Relaxed point defects in MgGaAlTe4 (I-4)

Each is one defect in a periodic cell, named by the atoms that it adds and removes. Nearby atoms may have rearranged, and its site needn't be the most stable one. Unless it was free, the lattice is the bulk crystal's, which may come from another functional.

One Te vacancy (Al8Ga8Mg8Te31, charge +2), relaxed in r2SCAN+rVV10:
55
Lattice="-12.357 0 0 0 -12.357 0 -6.1785 -6.1785 11.7322" pbc="T T T"
Ga -9.273 -9.275 0.01
Ga -3.106 -9.349 0.04
Mg -12.287 -6.162 0.049
Ga -3.156 -3.085 0.026
Mg -6.192 -6.143 0.069
Te -4.519 -10.876 1.613
Te -10.669 -10.824 1.612
Te -7.866 -7.75 1.63
Te -1.703 -7.737 1.573
Te -10.593 -4.618 1.609
Te -1.678 -1.56 1.571
Te -7.851 -1.548 1.595
Te -4.491 -4.628 1.664
Al -12.345 -9.258 2.857
Al -6.187 -9.315 2.915
Al -12.356 -3.122 2.855
Al -6.184 -3.069 2.95
Te -10.861 -13.725 4.203
Te -14.011 -10.804 4.217
Te -4.69 -7.592 4.248
Te -10.929 -7.51 4.208
Te -13.912 -4.74 4.232
Te -4.637 -13.745 4.272
Te -7.744 -10.989 4.278
Te -7.723 -4.74 4.286
Ga -12.839 -12.669 5.465
Mg -8.896 -8.799 5.455
Ga -6.136 -12.324 5.891
Mg -3.165 -9.182 5.945
Ga -12.427 -6.135 5.88
Ga -6.151 -6.123 5.882
Mg -9.355 -3.107 5.859
Mg -3.116 -3.113 5.863
Te -7.561 -13.958 7.416
Te -13.736 -13.91 7.507
Te -4.78 -10.809 7.522
Te -13.757 -7.706 7.494
Te -7.536 -7.685 7.518
Te -10.974 -4.653 7.485
Te -4.755 -4.621 7.505
Al -15.461 -12.35 8.831
Al -15.422 -6.155 8.809
Al -9.299 -6.194 8.806
Al -8.836 -12.725 9.262
Te -7.759 -16.87 10.123
Te -13.898 -16.813 10.12
Te -16.987 -14.04 10.141
Te -13.859 -10.695 10.088
Te -7.694 -10.621 10.134
Te -10.829 -7.938 10.056
Te -16.949 -7.842 10.121
Te -10.833 -14.046 10.162
Ga -15.402 -9.259 11.696
Mg -18.523 -6.179 11.713
Mg -12.361 -6.213 11.67

One Te vacancy (Al8Ga8Mg8Te31, charge -2), relaxed in r2SCAN+rVV10:
55
Lattice="-12.357 0 0 0 -12.357 0 -6.1785 -6.1785 11.7322" pbc="T T T"
Mg -0.029 -12.363 0.024
Mg -12.274 -6.173 0.049
Ga -9.246 -3.09 0.001
Ga -3.017 -3.134 0.019
Te -4.584 -10.708 1.482
Te -10.716 -10.784 1.605
Te -7.872 -7.737 1.561
Te -1.669 -7.695 1.564
Te -4.514 -4.654 1.595
Te -7.815 -1.544 1.581
Te -10.602 -4.628 1.664
Te -1.659 -1.582 1.654
Al -6.166 -3.108 2.936
Al -12.459 -9.289 2.961
Al -6.287 -9.311 2.963
Al -12.283 -3.073 2.997
Te -14.03 -10.977 4.13
Te -4.604 -13.788 4.221
Te -4.718 -7.619 4.233
Te -10.864 -13.735 4.328
Te -13.834 -4.802 4.276
Te -7.735 -4.737 4.29
Te -7.803 -10.959 4.354
Te -10.798 -7.932 4.527
Ga -6.177 -12.412 5.827
Mg -3.102 -9.307 5.781
Mg -15.336 -15.395 5.898
Mg -9.267 -15.35 5.891
Ga -12.307 -6.247 5.873
Ga -6.258 -6.246 5.869
Ga -12.083 -11.73 5.979
Mg -9.741 -10.011 6.409
Te -13.684 -13.695 7.37
Te -4.779 -10.832 7.43
Te -7.701 -7.816 7.41
Te -4.759 -4.682 7.408
Te -7.529 -13.873 7.509
Te -13.811 -7.744 7.454
Te -10.927 -4.67 7.471
Al -9.17 -11.902 8.464
Al -15.429 -12.371 8.732
Al -15.472 -6.196 8.781
Al -9.255 -6.232 8.772
Te -10.664 -13.769 9.917
Te -13.936 -16.856 10.081
Te -7.771 -16.885 10.126
Te -16.985 -14.023 10.093
Te -13.911 -10.688 10.101
Te -10.771 -7.954 10.092
Te -16.993 -7.855 10.138
Te -7.557 -10.622 10.236
Ga -9.323 -15.302 11.604
Mg -12.346 -6.21 11.636
Ga -15.482 -15.452 11.705
Mg -12.33 -12.397 11.658

One Ga vacancy (Al8Ga7Mg8Te32, charge -3), relaxed in r2SCAN+rVV10:
55
Lattice="-12.357 0 0 0 -12.357 0 -6.1785 -6.1785 11.7322" pbc="T T T"
Mg -6.177 -12.345 0.001
Mg -0.001 -6.175 0.002
Mg -12.363 -12.352 0.087
Te -4.485 -10.791 1.601
Te -7.82 -7.747 1.559
Te -1.68 -7.702 1.588
Te -10.659 -4.672 1.594
Te -4.537 -4.623 1.571
Te -7.855 -1.56 1.597
Te -1.651 -1.612 1.647
Te -10.698 -10.767 1.656
Al -6.171 -9.277 2.938
Al -6.183 -3.083 2.941
Al -12.46 -9.279 3.025
Al -12.25 -3.101 3.017
Te -4.638 -13.783 4.26
Te -10.97 -13.749 4.34
Te -7.721 -10.918 4.266
Te -10.815 -7.569 4.256
Te -4.644 -7.609 4.281
Te -13.905 -4.779 4.27
Te -7.721 -4.742 4.284
Te -13.751 -10.972 4.363
Mg -9.345 -15.331 5.775
Mg -15.374 -9.378 5.78
Mg -15.346 -15.375 5.948
Ga -6.184 -12.358 5.861
Mg -9.354 -9.313 5.947
Ga -12.363 -6.185 5.863
Ga -6.179 -6.174 5.859
Te -13.765 -13.75 7.379
Te -10.945 -10.937 7.363
Te -4.742 -4.649 7.447
Te -7.583 -13.899 7.462
Te -4.785 -10.818 7.46
Te -13.782 -7.73 7.47
Te -7.594 -7.705 7.464
Te -10.93 -4.638 7.455
Al -15.46 -12.469 8.715
Al -9.267 -12.236 8.702
Al -15.434 -6.183 8.791
Al -9.278 -6.175 8.789
Te -13.916 -16.847 10.122
Te -17.033 -14.05 10.145
Te -10.762 -13.995 10.069
Te -13.973 -10.704 10.079
Te -7.695 -10.664 10.143
Te -10.804 -7.85 10.129
Te -7.744 -16.881 10.157
Te -16.983 -7.818 10.164
Mg -12.362 -12.352 11.642
Ga -15.491 -15.462 11.73
Ga -9.282 -15.394 11.72
Ga -15.446 -9.301 11.729
Ga -9.239 -9.258 11.73

One Al vacancy (Al7Ga8Mg8Te32, charge -3), relaxed in r2SCAN+rVV10:
55
Lattice="-12.357 0 0 0 -12.357 0 -6.1785 -6.1785 11.7322" pbc="T T T"
Ga -9.309 -9.417 0.041
Ga -3.048 -9.122 0.047
Ga -9.32 -3.085 -0.001
Ga -3.056 -3.099 0.002
Mg -12.245 -12.23 0.099
Mg -0.116 -6.301 0.102
Te -4.525 -10.781 1.549
Te -7.831 -7.764 1.542
Te -10.714 -4.638 1.596
Te -4.478 -4.632 1.625
Te -7.873 -1.562 1.609
Te -1.643 -1.55 1.583
Te -10.69 -10.711 1.697
Te -1.625 -7.863 1.698
Al -6.175 -9.267 2.907
Al -6.18 -3.095 2.929
Al -12.361 -3.093 2.958
Te -4.654 -13.754 4.248
Te -13.796 -10.919 4.163
Te -10.931 -7.594 4.172
Te -10.853 -13.786 4.306
Te -7.73 -10.903 4.271
Te -4.633 -7.619 4.272
Te -7.719 -4.779 4.25
Te -13.876 -4.736 4.326
Ga -12.514 -12.318 5.811
Mg -15.323 -9.38 5.765
Mg -9.397 -9.147 5.76
Ga -12.219 -6.21 5.827
Mg -15.445 -15.416 5.882
Ga -6.183 -12.315 5.856
Ga -6.191 -6.22 5.858
Mg -9.278 -3.105 5.869
Te -10.94 -10.839 7.405
Te -13.772 -7.705 7.425
Te -13.783 -13.901 7.53
Te -7.582 -13.882 7.458
Te -4.73 -10.811 7.458
Te -7.631 -7.735 7.468
Te -4.773 -4.665 7.455
Te -10.921 -4.63 7.523
Al -15.467 -12.373 8.835
Al -9.291 -12.338 8.761
Al -15.434 -6.212 8.767
Al -9.245 -6.163 8.834
Te -13.909 -16.876 10.062
Te -10.815 -14.011 10.085
Te -13.925 -10.665 10.142
Te -7.724 -10.721 10.131
Te -10.797 -7.861 10.145
Te -17.014 -7.822 10.132
Te -7.745 -16.859 10.171
Te -16.966 -14.021 10.184
Mg -12.388 -18.523 11.72
Mg -12.335 -12.357 11.725

One interstitial Te atom (Al8Ga8Mg8Te33, charge -2), loosely relaxed in r2SCAN+rVV10:
57
Lattice="-12.357 0 0 0 -12.357 0 -6.1785 -6.1785 11.7322" pbc="T T T"
Mg -6.117 -12.339 0.005
Ga -3.058 -9.268 0.047
Mg -6.111 -6.131 0.005
Ga -9.224 -3.198 0.059
Te -0.709 -3.375 0.238
Mg -0.163 -0.292 0.278
Ga -3.127 -2.513 0.487
Te -1.588 -7.615 1.483
Te -10.704 -10.783 1.563
Te -7.833 -7.739 1.596
Te -4.454 -4.527 1.61
Te -7.795 -1.564 1.58
Te -4.549 -10.727 1.685
Te -10.339 -4.796 1.756
Te -2.087 -13.269 2.303
Al -12.586 -2.938 2.751
Al -12.262 -9.113 2.858
Al -6.222 -9.238 3.016
Al -6.216 -3.14 2.954
Te -10.908 -13.754 4.072
Te -7.68 -4.939 4.19
Te -13.877 -4.76 4.22
Te -7.758 -10.934 4.346
Te -13.849 -10.585 4.321
Te -10.711 -7.566 4.317
Te -4.636 -7.574 4.303
Te -4.814 -13.81 4.382
Mg -9.407 -3.237 5.521
Ga -12.435 -12.329 5.68
Ga -12.333 -6.15 5.825
Mg -3.119 -3.136 5.816
Ga -6.154 -6.16 5.937
Ga -6.331 -12.43 6.009
Mg -9.271 -9.321 6.032
Mg -15.48 -9.168 6.005
Te -7.721 -14.278 7.254
Te -13.757 -13.911 7.329
Te -11.021 -11.007 7.391
Te -10.889 -4.649 7.431
Te -4.715 -10.89 7.478
Te -13.675 -7.675 7.503
Te -4.708 -4.655 7.529
Te -7.535 -7.726 7.557
Al -9.464 -12.798 8.529
Al -15.357 -12.394 8.768
Al -9.232 -6.171 8.837
Al -15.313 -6.13 8.847
Te -7.852 -11.178 9.448
Te -13.799 -16.795 10.126
Te -16.914 -14.036 10.091
Te -13.847 -10.677 10.073
Te -10.924 -14.2 10.194
Te -10.745 -7.877 10.165
Te -16.822 -7.73 10.214
Te -7.69 -16.972 10.277
Mg -6.12 -12.197 11.518
Ga -15.407 -15.457 11.713

One interstitial Mg atom (Al8Ga8Mg9Te32, charge +2), relaxed in r2SCAN+rVV10:
57
Lattice="-12.357 0 0 0 -12.357 0 -6.1785 -6.1785 11.7322" pbc="T T T"
Mg 0 -12.342 0.002
Ga -9.277 -9.285 0.001
Te -1.501 -7.861 1.418
Te -4.674 -4.5 1.421
Te -10.647 -10.84 1.621
Te -4.478 -10.826 1.622
Te -7.875 -7.736 1.613
Te -10.65 -4.631 1.62
Te -7.881 -1.528 1.604
Te -1.695 -1.545 1.614
Al -6.238 -9.34 2.872
Mg -3.088 -6.182 2.923
Al -12.295 -3.029 2.87
Al -12.281 -9.335 3.006
Al -6.249 -3.021 3.001
Te -10.801 -13.741 4.251
Te -4.644 -13.738 4.251
Te -13.894 -10.962 4.259
Te -7.747 -10.966 4.262
Te -10.807 -7.565 4.252
Te -7.73 -4.78 4.254
Te -4.754 -7.757 4.446
Te -13.785 -4.6 4.449
Mg -9.279 -15.439 5.869
Ga -12.345 -12.362 5.869
Ga -6.199 -12.353 5.871
Mg -9.255 -9.262 5.874
Mg -3.167 -15.332 5.977
Mg -15.365 -9.371 5.983
Ga -12.295 -6.257 5.952
Ga -6.245 -6.098 5.951
Te -13.734 -13.877 7.506
Te -7.581 -13.91 7.475
Te -10.946 -10.815 7.465
Te -4.791 -10.846 7.496
Te -13.755 -7.727 7.529
Te -7.581 -7.721 7.499
Te -10.944 -4.64 7.489
Te -4.763 -4.639 7.513
Al -15.445 -12.361 8.802
Al -9.265 -12.36 8.766
Al -15.443 -6.181 8.846
Al -9.267 -6.179 8.796
Te -7.733 -16.857 10.104
Te -13.899 -16.843 10.128
Te -16.966 -14.059 10.106
Te -10.816 -14.033 10.089
Te -7.725 -10.67 10.083
Te -13.934 -10.647 10.096
Te -17.002 -7.857 10.134
Te -10.813 -7.85 10.104
Ga -9.352 -15.517 11.647
Mg -12.467 -12.427 11.624
Mg -18.43 -12.276 11.626
Ga -9.195 -9.195 11.641
Ga -15.448 -9.252 11.726
Mg -12.359 -6.183 11.728

One interstitial Ga atom (Al8Ga9Mg8Te32, charge +3), relaxed in r2SCAN+rVV10:
57
Lattice="-12.357 0 0 0 -12.357 0 -6.1785 -6.1785 11.7322" pbc="T T T"
Mg -0.015 -12.339 0.001
Ga -9.28 -9.28 0.01
Ga -9.272 -3.081 0.006
Te -1.568 -7.786 1.458
Te -4.609 -4.577 1.462
Te -10.695 -10.804 1.623
Te -4.459 -10.819 1.62
Te -7.884 -7.721 1.625
Te -10.646 -4.65 1.632
Te -7.84 -1.559 1.604
Te -1.713 -1.553 1.615
Al -6.21 -9.312 2.832
Al -12.322 -3.057 2.833
Ga -3.087 -6.182 2.923
Al -12.302 -9.316 3.049
Al -6.23 -3.036 3.037
Te -10.847 -13.793 4.248
Te -4.629 -13.729 4.24
Te -13.912 -10.974 4.246
Te -7.725 -4.794 4.249
Te -7.7 -10.91 4.258
Te -10.807 -7.552 4.254
Te -4.675 -7.687 4.413
Te -13.858 -4.676 4.414
Ga -12.355 -12.367 5.862
Ga -6.191 -12.346 5.861
Mg -9.245 -9.25 5.877
Mg -9.285 -3.094 5.867
Mg -3.199 -15.325 5.986
Mg -15.328 -9.381 5.994
Ga -12.305 -6.309 5.975
Ga -6.233 -6.05 5.969
Te -10.951 -10.814 7.442
Te -13.74 -13.886 7.498
Te -7.577 -13.908 7.451
Te -4.787 -10.832 7.486
Te -7.554 -7.708 7.495
Te -10.968 -4.651 7.482
Te -4.762 -4.621 7.55
Te -13.759 -7.744 7.568
Al -9.264 -12.356 8.733
Al -15.45 -12.362 8.804
Al -9.262 -6.177 8.799
Al -15.444 -6.179 8.87
Te -7.712 -10.672 10.047
Te -13.901 -16.842 10.15
Te -7.734 -16.828 10.108
Te -16.979 -14.061 10.116
Te -10.825 -14.025 10.052
Te -13.93 -10.656 10.113
Te -10.8 -7.873 10.109
Te -17 -7.858 10.153
Ga -9.393 -15.503 11.624
Mg -12.477 -12.463 11.614
Mg -18.422 -12.244 11.613
Ga -9.152 -9.211 11.624
Mg -12.344 -6.187 11.726

One interstitial Ga atom (Al8Ga9Mg8Te32, charge +1), relaxed in r2SCAN+rVV10:
57
Lattice="-12.357 0 0 0 -12.357 0 -6.1785 -6.1785 11.7322" pbc="T T T"
Mg -6.2 -6.194 0.006
Ga -3.014 -3.095 0.028
Te -7.92 -7.761 1.547
Te -1.624 -7.804 1.479
Te -4.527 -10.851 1.583
Te -10.68 -10.795 1.576
Te -10.628 -4.596 1.563
Te -4.496 -4.639 1.648
Te -7.83 -1.581 1.565
Te -1.651 -1.502 1.61
Al -6.426 -9.493 2.801
Al -12.114 -2.859 2.823
Al -12.338 -9.29 2.953
Al -6.197 -3.081 2.981
Ga -2.917 -6.293 3.623
Te -4.688 -13.71 4.245
Te -7.897 -11.09 4.242
Te -13.88 -10.96 4.248
Te -10.837 -7.539 4.212
Te -7.767 -4.775 4.231
Te -10.647 -13.605 4.26
Te -5.052 -8.014 4.415
Te -13.497 -4.238 4.508
Mg -9.288 -9.255 5.828
Mg -9.274 -15.432 5.888
Mg -3.157 -15.287 5.925
Ga -12.314 -12.348 5.864
Ga -6.251 -12.336 5.874
Mg -15.435 -9.354 5.898
Ga -6.31 -6.194 5.87
Ga -12.277 -6.142 5.902
Te -13.777 -7.689 7.398
Te -4.76 -4.694 7.359
Te -13.736 -13.862 7.493
Te -7.588 -13.905 7.509
Te -10.95 -10.786 7.481
Te -4.787 -10.841 7.489
Te -7.607 -7.763 7.496
Te -10.881 -4.667 7.539
Al -15.429 -12.346 8.798
Al -9.278 -12.344 8.783
Al -15.452 -6.184 8.757
Al -9.252 -6.24 8.851
Te -13.928 -16.857 10.074
Te -7.742 -16.855 10.1
Te -16.999 -14.035 10.061
Te -10.839 -14.007 10.105
Te -13.877 -10.66 10.095
Te -7.726 -10.673 10.114
Te -16.981 -7.847 10.095
Te -10.791 -7.917 10.172
Mg -6.173 -18.513 11.694
Ga -15.49 -15.454 11.657
Ga -9.36 -15.489 11.664
Mg -18.48 -12.313 11.677
Ga -15.414 -9.256 11.667
Mg -12.368 -6.196 11.673

One interstitial Al atom (Al9Ga8Mg8Te32, charge +3), loosely relaxed in r2SCAN+rVV10:
57
Lattice="-12.357 0 0 0 -12.357 0 -6.1785 -6.1785 11.7322" pbc="T T T"
Mg -0.011 -12.335 0.002
Ga -9.28 -9.28 0.009
Ga -9.272 -3.081 0.005
Te -1.574 -7.783 1.462
Te -4.601 -4.583 1.466
Te -10.689 -10.806 1.625
Te -4.461 -10.824 1.621
Te -7.881 -7.724 1.624
Te -10.647 -4.649 1.632
Te -7.845 -1.559 1.606
Te -1.711 -1.55 1.614
Al -6.214 -9.319 2.833
Al -12.318 -3.051 2.833
Al -3.085 -6.184 2.925
Al -12.298 -9.317 3.046
Al -6.232 -3.037 3.035
Te -10.843 -13.786 4.248
Te -4.631 -13.732 4.24
Te -13.91 -10.971 4.245
Te -7.706 -10.917 4.258
Te -10.805 -7.552 4.254
Te -7.728 -4.792 4.251
Te -4.677 -7.681 4.406
Te -13.859 -4.679 4.409
Ga -12.354 -12.366 5.862
Ga -6.192 -12.347 5.861
Mg -9.244 -9.251 5.878
Mg -9.288 -3.091 5.867
Mg -3.197 -15.325 5.986
Mg -15.333 -9.38 5.991
Ga -12.302 -6.31 5.978
Ga -6.236 -6.045 5.973
Te -10.95 -10.813 7.443
Te -13.74 -13.886 7.498
Te -7.577 -13.909 7.452
Te -4.788 -10.833 7.486
Te -7.554 -7.707 7.495
Te -10.968 -4.649 7.484
Te -13.76 -7.746 7.567
Te -4.761 -4.619 7.551
Al -9.264 -12.357 8.733
Al -15.449 -12.361 8.803
Al -9.264 -6.176 8.799
Al -15.444 -6.18 8.871
Te -7.709 -10.672 10.045
Te -13.9 -16.842 10.149
Te -7.736 -16.828 10.11
Te -16.977 -14.059 10.116
Te -10.827 -14.027 10.051
Te -13.929 -10.655 10.112
Te -10.801 -7.873 10.108
Te -17.001 -7.859 10.153
Ga -9.398 -15.507 11.622
Mg -12.475 -12.46 11.614
Mg -18.422 -12.246 11.613
Ga -9.149 -9.208 11.62
Mg -12.348 -6.191 11.726

Te in place of one Mg atom (Al8Ga8Mg7Te33, charge +2), relaxed in r2SCAN+rVV10:
56
Lattice="-12.357 0 0 0 -12.357 0 -6.1785 -6.1785 11.7322" pbc="T T T"
Te -12.32 -0.035 0.021
Ga -3.133 -9.222 0.067
Ga -9.223 -3.145 0.053
Te -4.494 -10.82 1.616
Te -7.85 -7.723 1.615
Te -1.671 -7.713 1.613
Te -4.494 -4.66 1.62
Te -10.718 -4.615 1.623
Te -7.859 -1.545 1.608
Te -10.54 -10.674 1.716
Te -1.896 -1.624 1.739
Al -6.161 -9.26 2.94
Al -6.176 -3.099 2.926
Al -12.407 -9.232 3.002
Al -12.377 -3.111 2.997
Te -4.613 -13.774 4.236
Te -10.844 -13.741 4.23
Te -4.629 -7.568 4.239
Te -7.722 -4.767 4.236
Te -13.912 -10.96 4.259
Te -7.696 -10.943 4.261
Te -10.808 -7.6 4.27
Te -13.917 -4.8 4.282
Ga -6.18 -6.172 5.829
Mg -9.272 -3.073 5.819
Mg -15.44 -15.445 5.884
Ga -12.366 -12.358 5.873
Ga -6.153 -12.358 5.863
Mg -9.26 -9.288 5.885
Mg -3.089 -9.253 5.851
Ga -12.347 -6.184 5.875
Te -13.75 -13.903 7.486
Te -7.596 -13.904 7.461
Te -10.96 -10.827 7.477
Te -4.749 -10.816 7.479
Te -13.747 -7.735 7.481
Te -7.554 -7.725 7.459
Te -10.922 -4.631 7.466
Te -4.795 -4.635 7.46
Al -9.273 -6.228 8.735
Al -15.422 -6.142 8.712
Al -15.424 -12.36 8.797
Al -9.265 -12.353 8.78
Te -16.914 -8.009 9.96
Te -13.922 -16.866 10.108
Te -7.745 -16.76 10.051
Te -10.787 -14.068 10.092
Te -16.997 -14.021 10.105
Te -13.893 -10.672 10.123
Te -7.732 -10.664 10.106
Te -10.813 -7.839 10.111
Mg -12.364 -18.529 11.725
Ga -15.394 -15.363 11.663
Mg -12.337 -12.382 11.722
Mg -6.183 -12.345 11.717
Ga -9.342 -9.333 11.68

Te in place of one Ga atom (Al8Ga7Mg8Te33, charge +3), relaxed in r2SCAN+rVV10:
56
Lattice="-12.357 0 0 0 -12.357 0 -6.1785 -6.1785 11.7322" pbc="T T T"
Ga -3.06 -9.28 0.001
Ga -3.05 -3.098 0.003
Ga -9.403 -9.127 0.07
Mg -6.156 -6.141 0.072
Mg -0.08 -6.109 0.127
Te -7.854 -1.531 1.532
Te -10.644 -10.833 1.6
Te -4.491 -10.829 1.586
Te -7.854 -7.721 1.625
Te -10.629 -4.596 1.617
Te -4.463 -4.582 1.631
Te -1.67 -1.498 1.563
Te -1.73 -7.753 1.674
Al -12.356 -3.057 2.838
Al -6.189 -9.289 2.933
Al -12.287 -9.228 2.863
Al -6.145 -3.044 2.938
Te -10.627 -13.717 4.064
Te -13.964 -10.918 4.107
Te -10.805 -7.582 4.242
Te -4.647 -7.589 4.219
Te -7.731 -4.747 4.175
Te -4.612 -13.744 4.294
Te -7.692 -10.969 4.281
Te -13.846 -4.679 4.251
Mg -9.22 -9.234 5.826
Ga -6.234 -6.197 5.779
Ga -12.341 -6.149 5.817
Te -12.386 -12.444 5.911
Ga -6.162 -12.364 5.895
Mg -3.119 -9.227 5.891
Mg -3.147 -3.154 5.895
Mg -9.206 -3.125 5.877
Te -13.766 -7.659 7.448
Te -7.549 -7.736 7.442
Te -10.926 -4.654 7.449
Te -4.907 -4.631 7.414
Te -7.635 -13.846 7.486
Te -4.612 -10.963 7.477
Te -10.963 -10.634 7.652
Te -13.816 -14.478 8.03
Al -15.554 -6.159 8.633
Al -9.235 -6.202 8.735
Al -9.222 -12.327 8.91
Al -15.505 -12.54 8.989
Te -14.096 -16.683 10.006
Te -10.773 -7.949 10.029
Te -7.758 -16.856 10.089
Te -13.941 -10.764 10.124
Te -7.659 -10.618 10.127
Te -16.964 -7.824 10.081
Te -17.213 -14.053 10.231
Te -10.776 -13.989 10.199
Mg -12.285 -6.176 11.62
Ga -15.454 -9.274 11.667
Mg -6.169 -6.148 11.665
